Relaxed structures from a DFT study of the coincidence interface of Mo(110) with two sheets of graphene

They can include metastable forms and reference structures, such as a clean host or a free molecule. Learned potentials proposed many of the starting structures, and made any amorphous part.

A slab (C88Mo63), relaxed in r2SCAN+rVV10 with the first 44 atoms held:
151
Lattice="1.8149 10.2666 0 -9.9819 5.1333 0 0 0 24.5485" pbc="T T F"
C 0 0 18.561
C -1.952 2.022 18.561
C -0.577 2.333 18.561
C -4.303 2.722 18.561
C -2.929 3.033 18.561
C -6.655 3.422 18.561
C -5.28 3.733 18.561
C -0.179 3.656 18.561
C -7.631 4.433 18.561
C -2.53 4.356 18.561
C -1.155 4.667 18.561
C -4.881 5.056 18.561
C -3.506 5.367 18.561
C -7.232 5.756 18.561
C -0.756 5.989 18.561
C -5.857 6.067 18.561
C 0.619 6.3 18.561
C -9.583 6.456 18.561
C -3.107 6.689 18.561
C -8.208 6.767 18.561
C -1.732 7 18.561
C -5.458 7.389 18.561
C 1.017 7.622 18.561
C -4.084 7.7 18.561
C -7.81 8.089 18.561
C -1.334 8.322 18.561
C -6.435 8.4 18.561
C 0.041 8.633 18.561
C -3.685 9.022 18.561
C -8.786 9.1 18.561
C -2.31 9.333 18.561
C -6.036 9.722 18.561
C -4.661 10.033 18.561
C 0.44 9.955 18.561
C -8.387 10.422 18.561
C -7.012 10.733 18.561
C -1.911 10.655 18.561
C -0.536 10.967 18.561
C -4.262 11.355 18.561
C -2.887 11.667 18.561
C -6.613 12.055 18.561
C -5.238 12.367 18.561
C -7.59 13.067 18.561
C -7.191 14.389 18.561
Mo -3.503 2.149 6.442
Mo -0.789 2.185 6.449
Mo -7.138 4.735 6.44
Mo -4.4 4.721 6.449
Mo -8.047 7.311 6.449
Mo -0.78 9.847 6.45
Mo -3.504 9.854 6.449
Mo -7.151 12.444 6.449
Mo -4.413 12.429 6.44
Mo -8.049 15.016 6.442
Mo -1.687 4.737 6.457
Mo -5.314 7.297 6.451
Mo -2.595 7.29 6.452
Mo 0.118 7.295 6.457
Mo -8.956 9.875 6.452
Mo -6.237 9.868 6.451
Mo -1.693 0.883 8.589
Mo -5.311 3.443 8.561
Mo -2.587 3.457 8.59
Mo 0.12 3.454 8.59
Mo -8.959 6.021 8.563
Mo -6.226 6.019 8.563
Mo -3.498 6.014 8.585
Mo -0.785 6.016 8.608
Mo -7.146 8.587 8.571
Mo -4.406 8.578 8.571
Mo -1.69 8.578 8.591
Mo 1.017 8.574 8.589
Mo -5.325 11.146 8.563
Mo -2.592 11.144 8.564
Mo -8.054 11.151 8.584
Mo -6.24 13.722 8.559
Mo -3.526 2.144 10.815
Mo -0.796 2.164 10.814
Mo -7.129 4.737 10.773
Mo -4.403 4.727 10.795
Mo -8.072 7.32 10.811
Mo -5.312 7.3 10.787
Mo -3.478 9.845 10.814
Mo -6.24 9.865 10.787
Mo -0.773 9.869 10.815
Mo -7.148 12.437 10.794
Mo -4.422 12.427 10.774
Mo -8.026 15.02 10.811
Mo -1.688 4.711 10.856
Mo -2.556 7.288 10.853
Mo 0.117 7.322 10.857
Mo -8.996 9.878 10.851
Mo -1.69 0.886 12.943
Mo -6.224 6.039 12.912
Mo -4.427 8.549 12.937
Mo -7.129 8.616 12.935
Mo -5.329 11.123 12.914
Mo -2.663 3.364 12.959
Mo -5.346 3.45 12.962
Mo -8.937 6.043 12.952
Mo -3.513 5.971 12.969
Mo 1.093 8.672 12.953
Mo -2.614 11.121 12.951
Mo -8.044 11.198 12.967
Mo -6.204 13.711 12.959
Mo 0.063 3.458 13.165
Mo -1.633 8.578 13.173
C -2.181 5.703 14.916
C 0.592 6.332 14.908
C -1.186 4.685 15.009
C 0.176 4.996 15.02
C -1.766 7.04 15.026
C -0.404 7.35 15.01
C -6.298 4.765 15.122
C -5.271 12.403 15.122
C -7.636 13.104 15.15
C -5.313 3.762 15.22
C -3.934 4.064 15.157
C -7.689 4.47 15.175
C -3.538 5.411 15.178
C -5.903 6.098 15.178
C -4.515 6.4 15.183
C -6.893 7.096 15.152
C -4.119 7.742 15.192
C -2.734 8.049 15.215
C -6.481 8.435 15.2
C -5.09 8.734 15.202
C -8.838 9.12 15.208
C -7.452 9.427 15.191
C -4.677 10.073 15.159
C -7.056 10.769 15.182
C -5.667 11.07 15.182
C -8.033 11.757 15.177
C -3.881 12.698 15.187
C -6.257 13.406 15.216
C -2.955 3.07 15.322
C -1.588 3.38 15.302
C -8.67 5.474 15.339
C -8.27 6.793 15.327
C -0.003 8.656 15.298
C 1.365 8.964 15.309
C -3.302 10.375 15.35
C -0.055 0.036 15.406
C -3.351 1.733 15.437
C -9.243 7.806 15.394
C -2.33 9.362 15.409
C -2.901 11.694 15.36
C -1.023 1.041 15.518
C -0.623 2.373 15.477
C -0.967 9.661 15.49
C -0.57 10.994 15.532

A slab (C88Mo63), relaxed in r2SCAN+rVV10 with the first 44 atoms held:
151
Lattice="1.8149 10.2666 0 -9.9819 5.1333 0 0 0 24.5485" pbc="T T F"
C 0 0 18.561
C -1.952 2.022 18.561
C -0.577 2.333 18.561
C -4.303 2.722 18.561
C -2.929 3.033 18.561
C -6.655 3.422 18.561
C -5.28 3.733 18.561
C -0.179 3.656 18.561
C -7.631 4.433 18.561
C -2.53 4.356 18.561
C -1.155 4.667 18.561
C -4.881 5.056 18.561
C -3.506 5.367 18.561
C -7.232 5.756 18.561
C -0.756 5.989 18.561
C -5.857 6.067 18.561
C 0.619 6.3 18.561
C -9.583 6.456 18.561
C -3.107 6.689 18.561
C -8.208 6.767 18.561
C -1.732 7 18.561
C -5.458 7.389 18.561
C 1.017 7.622 18.561
C -4.084 7.7 18.561
C -7.81 8.089 18.561
C -1.334 8.322 18.561
C -6.435 8.4 18.561
C 0.041 8.633 18.561
C -3.685 9.022 18.561
C -8.786 9.1 18.561
C -2.31 9.333 18.561
C -6.036 9.722 18.561
C -4.661 10.033 18.561
C 0.44 9.955 18.561
C -8.387 10.422 18.561
C -7.012 10.733 18.561
C -1.911 10.655 18.561
C -0.536 10.967 18.561
C -4.262 11.355 18.561
C -2.887 11.667 18.561
C -6.613 12.055 18.561
C -5.238 12.367 18.561
C -7.59 13.067 18.561
C -7.191 14.389 18.561
Mo -0.199 1.583 6.446
Mo -6.533 4.126 6.444
Mo -3.811 4.12 6.446
Mo -1.098 4.156 6.436
Mo -7.439 6.701 6.436
Mo -4.72 6.689 6.437
Mo -2.005 6.725 6.442
Mo 0.722 6.715 6.441
Mo -8.349 9.273 6.435
Mo -5.614 9.261 6.442
Mo -0.188 9.28 6.445
Mo -6.528 11.837 6.445
Mo -3.81 11.829 6.448
Mo -7.451 14.408 6.446
Mo -2.913 1.569 6.452
Mo -2.902 9.278 6.451
Mo -2.012 2.849 8.584
Mo -4.72 2.851 8.589
Mo -8.35 5.416 8.56
Mo -5.62 5.417 8.563
Mo -2.909 5.424 8.583
Mo -0.19 5.427 8.554
Mo -9.267 7.993 8.553
Mo -6.524 7.98 8.557
Mo -3.801 7.998 8.583
Mo -1.093 7.993 8.579
Mo -7.437 10.556 8.556
Mo -4.713 10.555 8.578
Mo -1.998 10.555 8.602
Mo 0.715 10.56 8.578
Mo -8.359 13.127 8.563
Mo -5.62 13.119 8.568
Mo -0.189 1.575 10.783
Mo -6.505 4.115 10.817
Mo -3.801 4.14 10.818
Mo -1.071 4.159 10.8
Mo -7.449 6.698 10.771
Mo -4.737 6.682 10.816
Mo -2.009 6.704 10.8
Mo 0.701 6.722 10.796
Mo -8.342 9.275 10.766
Mo -5.61 9.262 10.796
Mo -2.905 9.254 10.843
Mo -0.23 9.284 10.845
Mo -6.525 11.839 10.78
Mo -3.773 11.826 10.846
Mo -7.452 14.406 10.783
Mo -2.915 1.599 10.856
Mo -1.923 2.937 12.938
Mo -8.354 5.39 12.921
Mo -5.643 5.401 12.949
Mo -2.896 5.425 12.938
Mo -0.172 5.46 12.943
Mo -7.435 10.569 12.896
Mo -8.349 13.15 12.925
Mo -5.648 13.085 12.939
Mo -3.854 7.897 12.972
Mo -9.228 7.985 12.951
Mo -6.556 7.986 12.958
Mo -4.732 10.513 12.97
Mo 0.723 10.608 12.955
Mo -1.125 8.017 13.113
Mo -4.646 2.861 13.198
C -3.422 10.165 14.917
C -0.65 10.794 14.896
C -2.428 9.142 14.998
C -1.066 9.457 15.012
C -3.007 11.501 15.018
C -1.645 11.809 15.005
C -0.71 2.165 15.136
C -8.325 6.596 15.138
C -7.538 9.225 15.107
C -8.133 11.558 15.138
C -1.107 0.82 15.167
C -7.731 4.268 15.173
C -8.722 5.266 15.189
C -6.936 6.89 15.188
C -9.312 7.601 15.211
C -6.553 8.223 15.217
C -0.097 8.449 15.2
C -5.175 8.525 15.161
C 1.289 8.755 15.189
C -8.928 8.929 15.175
C -4.779 9.873 15.174
C 1.686 10.097 15.175
C -7.144 10.561 15.165
C -5.756 10.862 15.177
C -5.359 12.203 15.182
C -3.974 12.511 15.213
C -7.721 12.897 15.193
C -6.33 13.196 15.2
C -3.061 2.851 15.272
C -1.69 3.16 15.286
C 0.071 4.8 15.317
C 0.468 6.12 15.296
C -4.197 7.533 15.343
C -2.832 7.841 15.323
C -5.39 3.555 15.429
C -1.297 4.498 15.386
C -6.36 4.569 15.383
C -5.958 5.886 15.378
C -0.506 7.132 15.366
C -4.025 3.856 15.474
C -3.627 5.19 15.533
C -2.264 5.504 15.518
C -4.593 6.195 15.456
C -1.867 6.834 15.494

A slab (C88Mo64), relaxed in r2SCAN+rVV10 with the first 44 atoms held:
152
Lattice="1.8149 10.2666 0 -9.9819 5.1333 0 0 0 24.5485" pbc="T T F"
C 0 0 18.561
C -1.952 2.022 18.561
C -0.577 2.333 18.561
C -4.303 2.722 18.561
C -2.929 3.033 18.561
C -6.655 3.422 18.561
C -5.28 3.733 18.561
C -0.179 3.656 18.561
C -7.631 4.433 18.561
C -2.53 4.356 18.561
C -1.155 4.667 18.561
C -4.881 5.056 18.561
C -3.506 5.367 18.561
C -7.232 5.756 18.561
C -0.756 5.989 18.561
C -5.857 6.067 18.561
C 0.619 6.3 18.561
C -9.583 6.456 18.561
C -3.107 6.689 18.561
C -8.208 6.767 18.561
C -1.732 7 18.561
C -5.458 7.389 18.561
C 1.017 7.622 18.561
C -4.084 7.7 18.561
C -7.81 8.089 18.561
C -1.334 8.322 18.561
C -6.435 8.4 18.561
C 0.041 8.633 18.561
C -3.685 9.022 18.561
C -8.786 9.1 18.561
C -2.31 9.333 18.561
C -6.036 9.722 18.561
C -4.661 10.033 18.561
C 0.44 9.955 18.561
C -8.387 10.422 18.561
C -7.012 10.733 18.561
C -1.911 10.655 18.561
C -0.536 10.967 18.561
C -4.262 11.355 18.561
C -2.887 11.667 18.561
C -6.613 12.055 18.561
C -5.238 12.367 18.561
C -7.59 13.067 18.561
C -7.191 14.389 18.561
Mo -3.522 2.995 6.372
Mo -0.81 3 6.365
Mo -9.886 5.571 6.361
Mo -7.158 5.558 6.36
Mo -4.434 5.554 6.365
Mo -1.721 5.559 6.372
Mo -8.068 8.13 6.36
Mo -5.339 8.117 6.361
Mo -2.614 8.117 6.373
Mo 0.1 8.137 6.356
Mo -8.993 10.699 6.363
Mo -6.249 10.69 6.359
Mo -3.529 10.685 6.356
Mo -0.815 10.704 6.373
Mo -7.162 13.265 6.359
Mo -4.417 13.257 6.364
Mo -1.716 1.713 8.508
Mo -8.062 4.278 8.471
Mo -5.336 4.277 8.493
Mo -2.622 4.278 8.519
Mo 0.092 4.279 8.493
Mo -8.986 6.849 8.489
Mo -6.24 6.841 8.489
Mo -3.528 6.843 8.507
Mo -0.82 6.845 8.506
Mo -7.163 9.412 8.471
Mo -4.425 9.408 8.488
Mo -1.714 9.411 8.503
Mo 0.997 9.414 8.488
Mo -8.076 11.984 8.476
Mo -5.333 11.972 8.476
Mo -2.608 11.978 8.506
Mo -9.879 5.558 10.704
Mo -7.153 5.563 10.705
Mo -8.075 8.128 10.705
Mo -5.348 8.132 10.704
Mo 0.092 8.137 10.735
Mo -8.989 10.697 10.706
Mo -6.247 10.694 10.681
Mo -3.519 10.686 10.736
Mo -7.162 13.263 10.681
Mo -4.418 13.26 10.706
Mo -3.516 2.989 10.77
Mo -0.85 3.016 10.777
Mo -4.394 5.542 10.777
Mo -1.726 5.569 10.768
Mo -2.633 8.13 10.756
Mo -0.796 10.691 10.755
Mo -8.067 4.286 12.838
Mo -7.154 9.404 12.84
Mo -8.047 11.954 12.848
Mo -5.357 12.004 12.845
Mo -1.665 1.683 12.911
Mo -5.367 4.235 12.863
Mo 0.125 4.333 12.86
Mo -6.25 6.829 12.867
Mo -8.978 6.867 12.865
Mo -3.579 6.87 12.903
Mo -0.818 6.869 12.915
Mo -4.454 9.448 12.903
Mo -1.717 9.409 12.925
Mo 1.027 9.376 12.903
Mo -2.607 11.957 12.919
Mo -2.616 4.284 13.472
C -7.085 10.65 15.013
C -6.293 13.28 15.01
C -7.715 4.349 15.091
C -6.326 4.652 15.127
C -8.703 5.345 15.069
C 0.528 6.212 15.11
C -8.291 6.682 15.123
C -6.898 6.981 15.127
C -6.487 8.317 15.068
C -8.864 9.011 15.116
C -7.475 9.315 15.094
C -5.693 10.946 15.061
C -8.072 11.654 15.109
C -5.305 12.277 15.101
C -3.924 12.586 15.11
C -7.684 12.982 15.069
C -5.351 3.665 15.199
C 0.143 4.867 15.196
C -5.916 5.991 15.17
C -9.271 7.672 15.164
C -5.104 8.618 15.203
C -0.051 8.552 15.247
C 1.318 8.854 15.211
C -4.714 9.941 15.208
C -3.345 10.246 15.236
C 1.71 10.177 15.193
C -1.077 0.919 15.325
C -0.669 2.236 15.279
C -4.54 6.295 15.318
C -0.444 7.211 15.267
C -2.952 11.588 15.256
C -1.639 3.248 15.425
C -3.978 3.963 15.4
C -1.23 4.57 15.395
C -3.569 5.285 15.447
C -1.802 6.911 15.417
C -4.132 7.611 15.352
C -2.377 9.239 15.365
C -1.018 9.559 15.364
C -0.625 10.889 15.434
C -1.592 11.889 15.396
C -3.011 2.958 15.469
C -2.197 5.575 15.484
C -2.77 7.91 15.454

A slab (C88Mo64), relaxed in r2SCAN+rVV10 with the first 44 atoms held:
152
Lattice="1.8149 10.2666 0 -9.9819 5.1333 0 0 0 24.5485" pbc="T T F"
C 0 0 18.561
C -1.952 2.022 18.561
C -0.577 2.333 18.561
C -4.303 2.722 18.561
C -2.929 3.033 18.561
C -6.655 3.422 18.561
C -5.28 3.733 18.561
C -0.179 3.656 18.561
C -7.631 4.433 18.561
C -2.53 4.356 18.561
C -1.155 4.667 18.561
C -4.881 5.056 18.561
C -3.506 5.367 18.561
C -7.232 5.756 18.561
C -0.756 5.989 18.561
C -5.857 6.067 18.561
C 0.619 6.3 18.561
C -9.583 6.456 18.561
C -3.107 6.689 18.561
C -8.208 6.767 18.561
C -1.732 7 18.561
C -5.458 7.389 18.561
C 1.017 7.622 18.561
C -4.084 7.7 18.561
C -7.81 8.089 18.561
C -1.334 8.322 18.561
C -6.435 8.4 18.561
C 0.041 8.633 18.561
C -3.685 9.022 18.561
C -8.786 9.1 18.561
C -2.31 9.333 18.561
C -6.036 9.722 18.561
C -4.661 10.033 18.561
C 0.44 9.955 18.561
C -8.387 10.422 18.561
C -7.012 10.733 18.561
C -1.911 10.655 18.561
C -0.536 10.967 18.561
C -4.262 11.355 18.561
C -2.887 11.667 18.561
C -6.613 12.055 18.561
C -5.238 12.367 18.561
C -7.59 13.067 18.561
C -7.191 14.389 18.561
Mo -9.552 4.959 6.35
Mo -3.193 2.386 6.351
Mo -0.48 2.394 6.351
Mo -6.807 4.943 6.351
Mo -4.092 4.95 6.352
Mo -1.384 4.958 6.354
Mo -7.718 7.512 6.351
Mo -4.996 7.516 6.356
Mo -2.285 7.52 6.356
Mo 0.434 7.52 6.358
Mo -8.633 10.084 6.356
Mo -5.907 10.084 6.359
Mo -3.185 10.081 6.356
Mo -0.475 10.087 6.354
Mo -4.087 12.644 6.353
Mo -6.822 12.653 6.355
Mo -1.384 1.113 8.482
Mo -4.997 3.658 8.49
Mo -2.287 3.679 8.492
Mo 0.439 3.675 8.471
Mo -8.633 6.237 8.46
Mo -5.899 6.226 8.481
Mo -3.187 6.24 8.497
Mo -0.472 6.24 8.487
Mo -6.809 8.798 8.476
Mo -4.091 8.802 8.496
Mo -1.379 8.802 8.497
Mo 1.338 8.809 8.476
Mo -7.728 11.37 8.475
Mo -5 11.365 8.484
Mo -2.282 11.364 8.497
Mo -5.91 13.931 8.468
Mo -3.196 2.393 10.748
Mo -0.461 2.396 10.692
Mo -6.821 4.945 10.687
Mo -4.085 4.945 10.749
Mo -9.545 4.955 10.683
Mo -1.373 4.961 10.726
Mo -7.719 7.521 10.684
Mo -4.975 7.513 10.732
Mo 0.418 7.522 10.723
Mo -8.635 10.09 10.704
Mo -5.893 10.088 10.722
Mo -3.188 10.088 10.747
Mo -0.49 10.095 10.735
Mo -4.1 12.645 10.72
Mo -6.821 12.651 10.702
Mo -2.281 7.521 10.751
Mo -8.63 6.243 12.842
Mo -6.807 8.769 12.836
Mo 1.342 8.846 12.841
Mo -7.73 11.38 12.833
Mo -1.336 1.134 12.866
Mo -5.046 3.673 12.889
Mo -2.246 3.653 12.893
Mo 0.449 3.708 12.877
Mo -5.939 6.207 12.857
Mo -3.213 6.172 12.937
Mo -0.458 6.286 12.934
Mo -4.116 8.747 12.945
Mo -1.35 8.873 12.945
Mo -5.009 11.326 12.925
Mo -2.265 11.425 12.92
Mo -5.915 13.906 12.871
C -0.199 0.115 15.025
C -7.016 7.18 15.02
C -0.791 2.451 15.145
C -7.805 4.545 15.109
C -6.421 4.84 15.107
C -8.793 5.551 15.093
C -6.031 6.18 15.126
C -8.403 6.874 15.094
C -9.391 7.88 15.117
C -6.621 8.521 15.107
C 1.224 9.039 15.107
C -8.994 9.205 15.137
C -7.605 9.513 15.079
C -7.196 10.852 15.124
C -8.176 11.839 15.125
C -7.771 13.179 15.062
C -6.383 13.486 15.135
C -1.184 1.115 15.154
C 0.004 5.076 15.196
C 0.412 6.407 15.182
C -4.655 6.49 15.195
C -0.162 8.74 15.196
C -5.232 8.821 15.197
C -0.74 11.072 15.239
C -5.803 11.151 15.194
C -5.399 12.482 15.203
C -3.123 3.143 15.336
C -1.762 3.457 15.3
C -5.448 3.836 15.27
C -4.087 4.151 15.311
C -3.691 5.489 15.331
C -0.566 7.404 15.283
C -4.259 7.828 15.308
C -1.133 9.733 15.335
C -4.824 10.155 15.287
C -4.03 12.776 15.349
C -1.363 4.782 15.359
C -2.328 5.791 15.427
C -3.066 11.768 15.449
C -1.704 12.073 15.368
C -1.929 7.117 15.485
C -2.896 8.116 15.502
C -2.497 9.444 15.517
C -3.463 10.443 15.513

A slab (C88Mo63), relaxed in r2SCAN+rVV10 with the first 44 atoms held:
151
Lattice="1.8149 10.2666 0 -9.9819 5.1333 0 0 0 24.5485" pbc="T T F"
C 0 0 18.561
C -1.952 2.022 18.561
C -0.577 2.333 18.561
C -4.303 2.722 18.561
C -2.929 3.033 18.561
C -6.655 3.422 18.561
C -5.28 3.733 18.561
C -0.179 3.656 18.561
C -7.631 4.433 18.561
C -2.53 4.356 18.561
C -1.155 4.667 18.561
C -4.881 5.056 18.561
C -3.506 5.367 18.561
C -7.232 5.756 18.561
C -0.756 5.989 18.561
C -5.857 6.067 18.561
C 0.619 6.3 18.561
C -9.583 6.456 18.561
C -3.107 6.689 18.561
C -8.208 6.767 18.561
C -1.732 7 18.561
C -5.458 7.389 18.561
C 1.017 7.622 18.561
C -4.084 7.7 18.561
C -7.81 8.089 18.561
C -1.334 8.322 18.561
C -6.435 8.4 18.561
C 0.041 8.633 18.561
C -3.685 9.022 18.561
C -8.786 9.1 18.561
C -2.31 9.333 18.561
C -6.036 9.722 18.561
C -4.661 10.033 18.561
C 0.44 9.955 18.561
C -8.387 10.422 18.561
C -7.012 10.733 18.561
C -1.911 10.655 18.561
C -0.536 10.967 18.561
C -4.262 11.355 18.561
C -2.887 11.667 18.561
C -6.613 12.055 18.561
C -5.238 12.367 18.561
C -7.59 13.067 18.561
C -7.191 14.389 18.561
Mo -3.479 2.131 6.428
Mo -0.763 2.166 6.432
Mo -7.107 4.713 6.425
Mo -4.373 4.702 6.432
Mo -1.661 4.72 6.441
Mo -8.017 7.289 6.431
Mo -5.287 7.279 6.435
Mo -2.569 7.27 6.438
Mo 0.143 7.277 6.442
Mo -6.209 9.85 6.436
Mo -3.476 9.833 6.435
Mo -0.755 9.828 6.437
Mo -8.928 9.853 6.434
Mo -7.126 12.423 6.437
Mo -4.381 12.407 6.427
Mo -8.025 14.997 6.426
Mo -5.282 3.421 8.548
Mo -8.931 6.001 8.543
Mo -6.194 5.996 8.547
Mo -6.21 13.7 8.543
Mo -1.668 0.865 8.574
Mo -2.56 3.44 8.574
Mo 0.148 3.434 8.567
Mo -3.472 5.997 8.568
Mo -0.756 5.996 8.592
Mo -7.117 8.569 8.552
Mo -4.378 8.56 8.559
Mo -1.664 8.559 8.581
Mo 1.043 8.558 8.575
Mo -8.025 11.135 8.568
Mo -5.292 11.124 8.551
Mo -2.563 11.125 8.556
Mo -3.495 2.123 10.81
Mo -0.768 2.146 10.789
Mo -7.101 4.716 10.756
Mo -4.368 4.702 10.79
Mo -1.667 4.698 10.83
Mo -8.039 7.297 10.783
Mo -5.285 7.282 10.771
Mo -2.534 7.267 10.837
Mo 0.139 7.31 10.848
Mo -6.21 9.849 10.775
Mo -3.449 9.824 10.811
Mo -0.746 9.848 10.813
Mo -8.972 9.859 10.834
Mo -7.114 12.416 10.772
Mo -4.394 12.406 10.764
Mo -7.997 15 10.788
Mo -1.654 0.869 12.929
Mo -8.918 6.041 12.933
Mo -6.198 6.008 12.884
Mo -4.412 8.526 12.933
Mo -7.111 8.59 12.915
Mo 1.135 8.645 12.927
Mo -5.298 11.098 12.919
Mo -2.588 11.112 12.941
Mo -8.022 11.185 12.943
Mo -6.173 13.695 12.942
Mo -2.606 3.338 12.972
Mo -5.315 3.427 12.951
Mo -3.499 5.956 12.962
Mo 0.122 3.469 13.085
Mo -1.591 8.573 13.198
C -2.202 5.584 14.91
C 0.57 6.213 14.88
C -1.208 4.558 14.985
C 0.154 4.875 15
C -1.787 6.92 15.006
C -0.425 7.228 14.991
C -6.317 4.644 15.097
C -6.913 6.978 15.126
C -5.289 12.282 15.141
C -7.657 12.985 15.124
C -5.332 3.642 15.212
C -3.955 3.944 15.158
C -7.707 4.348 15.167
C -3.559 5.293 15.166
C -5.924 5.981 15.154
C -4.535 6.282 15.166
C -4.138 7.623 15.173
C -2.754 7.931 15.205
C -6.501 8.317 15.184
C -5.11 8.617 15.193
C -8.86 9.002 15.19
C -7.473 9.308 15.181
C -4.695 9.954 15.178
C -7.076 10.65 15.165
C -5.687 10.953 15.188
C -8.054 11.64 15.156
C -3.9 12.575 15.191
C -6.276 13.287 15.201
C -2.977 2.953 15.35
C -1.613 3.26 15.327
C -8.691 5.353 15.302
C -8.294 6.673 15.28
C -0.027 8.538 15.256
C 1.345 8.847 15.271
C -9.27 7.685 15.352
C -2.356 9.241 15.432
C 1.737 10.184 15.371
C -3.326 10.254 15.396
C -2.923 11.572 15.387
C -1.045 0.924 15.512
C -0.648 2.254 15.493
C -0.991 9.541 15.463
C -0.592 10.877 15.532
C -1.559 11.882 15.468

A slab (C88Mo64), relaxed in r2SCAN+rVV10 with the first 44 atoms held:
152
Lattice="1.8149 10.2666 0 -9.9819 5.1333 0 0 0 24.5485" pbc="T T F"
C 0 0 18.561
C -1.952 2.022 18.561
C -0.577 2.333 18.561
C -4.303 2.722 18.561
C -2.929 3.033 18.561
C -6.655 3.422 18.561
C -5.28 3.733 18.561
C -0.179 3.656 18.561
C -7.631 4.433 18.561
C -2.53 4.356 18.561
C -1.155 4.667 18.561
C -4.881 5.056 18.561
C -3.506 5.367 18.561
C -7.232 5.756 18.561
C -0.756 5.989 18.561
C -5.857 6.067 18.561
C 0.619 6.3 18.561
C -9.583 6.456 18.561
C -3.107 6.689 18.561
C -8.208 6.767 18.561
C -1.732 7 18.561
C -5.458 7.389 18.561
C 1.017 7.622 18.561
C -4.084 7.7 18.561
C -7.81 8.089 18.561
C -1.334 8.322 18.561
C -6.435 8.4 18.561
C 0.041 8.633 18.561
C -3.685 9.022 18.561
C -8.786 9.1 18.561
C -2.31 9.333 18.561
C -6.036 9.722 18.561
C -4.661 10.033 18.561
C 0.44 9.955 18.561
C -8.387 10.422 18.561
C -7.012 10.733 18.561
C -1.911 10.655 18.561
C -0.536 10.967 18.561
C -4.262 11.355 18.561
C -2.887 11.667 18.561
C -6.613 12.055 18.561
C -5.238 12.367 18.561
C -7.59 13.067 18.561
C -7.191 14.389 18.561
Mo -0.231 0.764 6.37
Mo -3.854 3.318 6.37
Mo -1.142 3.323 6.377
Mo -7.489 5.894 6.364
Mo -4.76 5.881 6.365
Mo -2.034 5.881 6.378
Mo 0.679 5.901 6.361
Mo -2.949 8.448 6.361
Mo -8.414 8.462 6.368
Mo -5.669 8.453 6.363
Mo -0.236 8.467 6.378
Mo -6.583 11.029 6.363
Mo -3.838 11.02 6.369
Mo -1.128 11.025 6.377
Mo -7.492 13.601 6.366
Mo -4.764 13.589 6.365
Mo -2.043 2.041 8.525
Mo -8.407 4.612 8.493
Mo -5.661 4.604 8.493
Mo -2.948 4.606 8.512
Mo -0.241 4.607 8.511
Mo -9.311 7.176 8.498
Mo -6.584 7.175 8.475
Mo -3.846 7.171 8.493
Mo -1.134 7.174 8.508
Mo -7.497 9.747 8.481
Mo -4.754 9.735 8.481
Mo -2.029 9.741 8.511
Mo 0.678 9.742 8.513
Mo -8.406 12.31 8.493
Mo -5.668 12.307 8.476
Mo -2.941 12.307 8.498
Mo -7.495 5.89 10.71
Mo -4.768 5.894 10.708
Mo 0.672 5.899 10.741
Mo -2.939 8.448 10.74
Mo -8.409 8.46 10.711
Mo -5.668 8.456 10.686
Mo -6.582 11.025 10.686
Mo -3.839 11.023 10.711
Mo -7.484 13.587 10.709
Mo -4.759 13.593 10.709
Mo -0.271 0.779 10.783
Mo -3.815 3.304 10.781
Mo -1.147 3.332 10.774
Mo -2.053 5.892 10.761
Mo -0.216 8.454 10.76
Mo -1.122 11.018 10.775
Mo -6.574 7.165 12.846
Mo -4.777 9.766 12.85
Mo -5.672 12.315 12.843
Mo -8.399 4.63 12.87
Mo -5.67 4.591 12.872
Mo -2.999 4.632 12.911
Mo -0.238 4.632 12.92
Mo -9.276 7.229 12.865
Mo -3.874 7.209 12.908
Mo -1.138 7.17 12.93
Mo -7.466 9.716 12.853
Mo -2.028 9.718 12.924
Mo 0.73 9.711 12.916
Mo -8.375 12.271 12.909
Mo -2.973 12.263 12.867
Mo -2.033 2.044 13.475
C -6.501 8.408 15.019
C -5.709 11.037 15.016
C -7.707 4.44 15.129
C -6.314 4.738 15.132
C -5.903 6.075 15.073
C -8.279 6.769 15.119
C -6.891 7.073 15.1
C -5.109 8.704 15.066
C -8.87 9.103 15.114
C -7.488 9.411 15.114
C -4.722 10.034 15.106
C -3.34 10.344 15.114
C -7.1 10.74 15.074
C -5.317 12.373 15.097
C -3.927 12.676 15.131
C -6.304 13.37 15.076
C -5.332 3.749 15.173
C -8.686 5.429 15.169
C -4.52 6.375 15.206
C -4.13 7.699 15.211
C -9.255 7.757 15.199
C -2.76 8.003 15.237
C -8.08 11.745 15.217
C -2.953 11.689 15.202
C -7.687 13.068 15.202
C -3.955 4.052 15.317
C 0.14 4.968 15.27
C 0.534 6.309 15.252
C 1.322 8.943 15.331
C -2.368 9.346 15.259
C 1.73 10.26 15.282
C -1.055 1.005 15.427
C -0.646 2.327 15.397
C -2.985 3.042 15.449
C -1.218 4.668 15.418
C -3.548 5.368 15.352
C -1.793 6.997 15.365
C -0.434 7.317 15.366
C -0.041 8.647 15.437
C -1.008 9.646 15.398
C -1.579 11.986 15.403
C -1.613 3.332 15.486
C -2.185 5.667 15.454
C -0.612 10.982 15.472
